Relaxed point defects in Ga3SbAs3Al (Pmm2)

Each is one defect in a periodic cell, named by the atoms that it adds and removes. Nearby atoms may have rearranged, and its site needn't be the most stable one. Unless it was free, the lattice is the bulk crystal's, which may come from another functional.

One interstitial H atom (Al6As18Ga18HSb6, charge +1), loosely relaxed in r2SCAN:
49
Lattice="0 8.1867 -5.7807 0 8.1867 5.7807 12.2785 0 0" pbc="T T T"
Sb 2.045 8.181 -4.223
Sb 6.136 8.194 -4.233
Sb 10.228 8.186 -4.222
Ga 6.135 6.037 -2.752
Ga 2.122 10.353 -2.777
Ga 10.145 10.373 -2.798
Ga 2.083 6.032 -2.729
Ga 10.192 6.036 -2.726
Ga 6.138 10.345 -2.744
As 12.266 10.602 -1.505
As 0 5.962 -1.373
As -0.001 2.089 -1.33
As 4.092 2.118 -1.332
As 8.184 2.118 -1.332
As 4.107 6.072 -1.336
As 8.163 6.077 -1.34
As 4.108 10.312 -1.331
As 8.171 10.316 -1.334
As 4.111 14.258 -1.31
As 8.164 14.258 -1.309
As 12.276 14.303 -1.345
H 12.203 9.323 -0.692
Ga 4.12 8.186 -0.084
Ga 8.161 8.189 -0.085
Al 8.161 4.104 0.148
Al 0 4.032 0.175
Al 4.107 4.099 0.155
Al 4.105 12.281 0.171
Al 8.171 12.282 0.171
Al 12.275 12.397 0.21
Ga 0.005 7.692 0.283
As 2.061 4.114 1.54
As 10.208 4.129 1.525
As 6.136 4.099 1.556
Sb 2.135 8.186 1.594
Sb 6.141 8.191 1.551
Sb 10.148 8.187 1.595
As 2.055 12.283 1.557
As 6.138 12.272 1.563
As 10.22 12.287 1.558
Ga 6.139 6.033 3.046
Ga 2.079 6.018 3.082
Ga 10.195 6.019 3.084
Ga 6.139 10.338 3.053
Ga 2.04 10.362 3.069
Ga 10.237 10.364 3.068
Ga 4.093 8.194 5.735
Ga 8.182 8.194 5.736
Ga 12.274 8.192 5.749

One interstitial H atom (Al6As18Ga18HSb6, charge -1), loosely relaxed in r2SCAN:
49
Lattice="0 8.1867 -5.7807 0 8.1867 5.7807 12.2785 0 0" pbc="T T T"
Sb 10.214 8.149 -4.276
Sb 2.048 8.177 -4.235
Sb 6.091 8.177 -4.238
Ga 2.009 5.97 -2.792
Ga 6.118 5.964 -2.798
Ga 10.207 10.293 -2.77
Ga 10.205 6.078 -2.655
Ga 2.039 10.334 -2.747
Ga 6.102 10.335 -2.747
As 4.066 2.139 -1.386
As 4.065 6.043 -1.384
As 8.155 10.243 -1.388
As 12.263 10.246 -1.392
As 8.159 14.316 -1.399
As 12.253 14.311 -1.389
As 0.004 2.103 -1.32
As 8.129 2.101 -1.32
As 8.129 6.081 -1.32
As 12.277 6.081 -1.318
As 4.07 10.314 -1.342
As 4.065 14.243 -1.338
H 10.207 12.28 -0.894
Ga 0.01 8.19 -0.055
Ga 4.063 8.171 -0.101
Ga 8.132 8.187 -0.05
Al 8.606 12.279 -0.069
Al 11.88 12.277 -0.031
Al 4.066 4.092 0.138
Al 8.164 4.091 0.156
Al 12.248 4.092 0.158
Al 4.075 12.278 0.207
As 1.898 12.276 1.425
As 6.249 12.277 1.419
As 2.026 4.091 1.541
As 6.108 4.09 1.54
Sb 2.043 8.19 1.544
Sb 6.087 8.193 1.539
Sb 10.213 8.233 1.5
As 10.205 4.091 1.553
As 10.218 12.273 1.768
Ga 2.032 6.033 3.037
Ga 6.096 6.035 3.034
Ga 10.207 6.086 2.997
Ga 2.011 10.394 2.986
Ga 6.12 10.401 2.981
Ga 10.205 10.294 3.135
Ga 0.011 8.18 5.73
Ga 4.068 8.197 5.681
Ga 8.135 8.18 5.731

One interstitial H atom (Al12As36Ga36HSb12, atomic moments summing to 0.5 μB), relaxed in r2SCAN:
97
Lattice="0 8.1867 -11.5615 0 -8.1867 -11.5615 -12.2785 8.1867 0" pbc="T T T"
As -6.14 4.092 -21.574
Ga -6.174 2.144 -20.096
Ga -1.997 2.14 -20.106
Ga -10.236 6.027 -20.071
Ga -6.127 6.018 -20.057
As 0 -2.129 -18.669
As -4.082 2.052 -18.746
As -8.189 6.068 -18.677
As -12.264 10.296 -18.668
Ga -4.091 -0.054 -17.417
Ga -0.001 -0.012 -17.392
Ga -8.184 8.18 -17.391
Al -0.008 -4.103 -17.17
Al -8.21 4.101 -17.175
Al -12.261 12.281 -17.175
Al -4.1 3.979 -17.086
H -4.235 2.357 -16.433
Sb -6.129 0.005 -15.798
Sb -2.053 0 -15.8
As -10.244 4.086 -15.782
As -6.194 4.136 -15.759
As -2.006 4.117 -15.773
Sb -10.231 8.182 -15.793
Sb -6.136 8.19 -15.79
Ga -2.046 -2.154 -14.296
Ga -6.136 -2.148 -14.294
Ga -10.233 2.145 -14.285
Ga -6.151 2.169 -14.297
Ga -2.041 2.163 -14.301
Ga -10.235 6.03 -14.291
Ga -2.034 6.042 -14.279
Ga -6.156 6.06 -14.267
Ga -10.231 10.332 -14.287
Ga -6.14 10.34 -14.288
As -0.001 -6.079 -12.888
As -4.09 -2.114 -12.894
As 0 -2.123 -12.894
As -8.193 2.103 -12.882
As -4.094 2.114 -12.905
As -8.199 6.07 -12.876
As -4.092 6.066 -12.889
As -12.276 10.287 -12.888
As -8.185 10.297 -12.888
As -12.268 14.247 -12.884
Ga -8.187 -0.011 -11.602
Ga -4.09 0.003 -11.609
Ga -12.275 8.174 -11.605
Ga -8.198 8.185 -11.604
Ga -4.093 8.183 -11.61
Al -4.09 -4.095 -11.399
Al -12.274 4.089 -11.4
Al -8.188 4.082 -11.393
Al -4.091 4.08 -11.4
Al -12.276 12.264 -11.396
Al -8.186 12.277 -11.399
As -2.041 -4.094 -10.014
Sb -10.232 -0.004 -10.002
Sb -6.137 -0.017 -10.005
Sb -2.044 -0.02 -10.003
As -10.232 4.09 -10.006
As -6.138 4.074 -10.012
As -2.044 4.074 -10.011
Sb -10.235 8.185 -9.997
Sb -6.141 8.164 -10.009
Sb -2.04 8.158 -10.017
As -10.23 12.277 -10.008
Ga -2.059 -2.171 -8.494
Ga -6.134 2.137 -8.509
Ga -2.048 2.135 -8.508
Ga -10.221 2.152 -8.508
Ga -10.231 6.026 -8.507
Ga -6.143 6.006 -8.511
Ga -2.041 6.007 -8.511
Ga -10.237 10.342 -8.507
As -4.094 -2.194 -7.078
As -8.178 2.111 -7.109
As -4.091 2.082 -7.105
As -0.003 2.111 -7.108
As -4.092 6.016 -7.128
As -12.277 6.064 -7.113
As -8.185 6.06 -7.108
As -8.192 10.3 -7.102
Ga -4.091 -0.048 -5.831
Ga -12.277 8.179 -5.831
Ga -8.184 8.177 -5.828
Al -8.178 4.085 -5.611
Al -4.093 4.059 -5.613
Sb -2.044 -0.005 -4.229
As -10.221 4.084 -4.224
As -6.135 4.092 -4.224
As -2.05 4.086 -4.224
Sb -10.232 8.181 -4.23
Ga -2.045 2.148 -2.728
Ga -10.229 6.026 -2.731
As -4.092 2.113 -1.328
As -8.183 6.066 -1.332
Ga -12.267 8.177 -0.051
